Relaxed structures from a DFT study of gaseous Te(SiMe3)F; name: fluoro(trimethylsilyl)tellurium

They can include metastable forms and fragments. An ion may have rearranged or come apart. Learned potentials proposed many of the starting structures.

The neutral form of Te(SiMe3)F (3 C, 1 F, 9 H, 1 Si and 1 Te atoms, singlet), relaxed in ωB97X-D3(BJ):
15
pbc="F F F"
Te 1.404 -1.221 1.906
C -1.682 -0.354 0.395
Si 0.138 -0.151 0.046
C 0.606 1.652 0.004
C 0.671 -1.065 -1.495
H -1.924 0.051 1.39
H -2.285 0.188 -0.353
H -1.973 -1.415 0.378
H 1.669 1.779 -0.251
H -0.001 2.196 -0.739
H 0.435 2.11 0.99
H 0.15 -0.646 -2.372
H 0.423 -2.136 -1.438
H 1.754 -0.965 -1.67
F 0.617 -0.023 3.207

The cation of Te(SiMe3)F (3 C, 1 F, 9 H, 1 Si and 1 Te atoms, charge +1, doublet), relaxed in ωB97X-D3(BJ):
15
pbc="F F F"
Te 1.443 -1.745 1.337
C -1.653 -0.39 0.529
Si 0.05 -0.068 -0.113
C 0.799 1.542 0.397
C 0.398 -0.625 -1.842
H -1.715 -0.24 1.618
H -2.336 0.336 0.056
H -2.014 -1.399 0.28
H 1.846 1.643 0.074
H 0.222 2.351 -0.084
H 0.738 1.697 1.485
H -0.16 0.037 -2.527
H 0.053 -1.652 -2.033
H 1.463 -0.542 -2.107
F 0.866 -0.946 2.928

The anion of Te(SiMe3)F (3 C, 1 F, 9 H, 1 Si and 1 Te atoms, charge -1, doublet), relaxed in ωB97X-D3(BJ):
15
pbc="F F F"
Te 1.998 -2.145 0.756
C -1.609 -0.49 0.664
Si 0.267 -0.216 0.459
C 0.807 1.599 0.245
C 0.3 -0.64 -1.458
H -1.998 -0.007 1.574
H -2.171 -0.124 -0.212
H -1.801 -1.573 0.752
H 1.899 1.627 0.086
H 0.332 2.06 -0.638
H 0.583 2.205 1.137
H -0.384 0.044 -1.999
H -0.032 -1.674 -1.658
H 1.308 -0.519 -1.891
F 0.5 -0.146 2.183
